Relaxed structures from a DFT study of gaseous CoMe2; name: dimethylcobalt

They can include metastable forms and fragments. An ion may have rearranged or come apart. Learned potentials proposed many of the starting structures.

The neutral form of CoMe2 (2 C, 1 Co and 6 H atoms, quartet), relaxed in ωB97X-D3(BJ):
9
pbc="F F F"
Co -0.41 -0.251 0.305
C -0.172 1.564 1.075
H -0.836 1.724 1.935
H -0.399 2.343 0.34
H 0.855 1.72 1.424
C 0.156 -1.573 -1.064
H 0.031 -1.18 -2.079
H -0.434 -2.496 -0.997
H 1.209 -1.851 -0.939

The cation of CoMe2 (2 C, 1 Co and 6 H atoms, charge +1, triplet), relaxed in ωB97X-D3(BJ):
9
pbc="F F F"
Co -1.004 -0.617 0.731
C -0.117 1.053 0.613
H -0.441 1.267 1.654
H -0.637 1.684 -0.106
H 0.962 1.126 0.534
C 0.205 -0.998 -0.677
H 0.363 -0.312 -1.501
H -0.467 -1.826 -0.991
H 1.136 -1.378 -0.258

The anion of CoMe2 (2 C, 1 Co and 6 H atoms, charge -1, triplet), relaxed in ωB97X-D3(BJ):
9
pbc="F F F"
Co 0 0.001 0
C -0.996 -0.219 -1.744
H -0.343 -0.595 -2.547
H -1.422 0.734 -2.098
H -1.834 -0.929 -1.654
C 0.996 0.219 1.744
H 0.34 0.58 2.552
H 1.436 -0.731 2.09
H 1.824 0.941 1.658
